Tetragonal Rb5PCl2 from first principles

Rb5PCl2 was derived from Na5PH2 (P4/mmm; itself a randomly generated crystal) by replacing Na by Rb, then replacing H by Cl.

How was it computed?
The geometry is from PBE+D3(BJ) (VASP, 520 eV cutoff) under symmetry constraints. Values from the machine-learned potential PET-MAD-S 1.6+D3(BJ) follow a separate relaxation.

Computing times, on virtual CPUs of a shared server
Method | k-points | One run
PBE+D3(BJ) (VASP) | 5×5×3 | 3.1 min on 1 CPU
PET-MAD-S 1.6+D3(BJ) | n/a | under 1 s on 1 CPU
One run is the wall time to compute the 8-atom cell from scratch, at fixed geometry with those k-points, plus any analysis of its bands, orbitals and charges, which differs between methods.

A machine-learned potential finds that this structure, once disturbed, distorts and gains at least 103 meV per atom. The formation energy's elemental references include orthorhombic P.

Where are the atoms?
The crystal is tetragonal (P4/mmm). Its primitive cell in extended XYZ format, in Å:
8
Lattice="5.9347 0 0 0 5.9347 0 0 0 10.3276" pbc="T T T"
Cl 2.967 2.967 1.9
Cl 2.967 2.967 8.427
Rb 2.967 0 2.932
Rb 0 2.967 2.932
Rb 2.967 0 7.395
Rb 0 2.967 7.395
Rb 2.967 2.967 5.164
P 0 0 5.164

What is known of its stability?
At 0 K, PET-MAD-S 1.6+D3(BJ) finds almost no stiffness against one strain.

What does the calculation predict?
Band gap (eV): PBE+D3(BJ) gives 0.41
Formation energy (eV/atom): PBE+D3(BJ) gives −0.992, PET-MAD-S 1.6+D3(BJ) gives −1.165
Volume per atom (Å³): PBE+D3(BJ) gives 45.47, PET-MAD-S 1.6+D3(BJ) gives 44.61
Harmonic-mean electron mass (m_e): PBE+D3(BJ) gives 0.246
Harmonic-mean hole mass (m_e): PBE+D3(BJ) gives 1.97

In PBE+D3(BJ) the gap is indirect; the valence edge is mainly P p; the conduction edge is mainly Rb s and P s.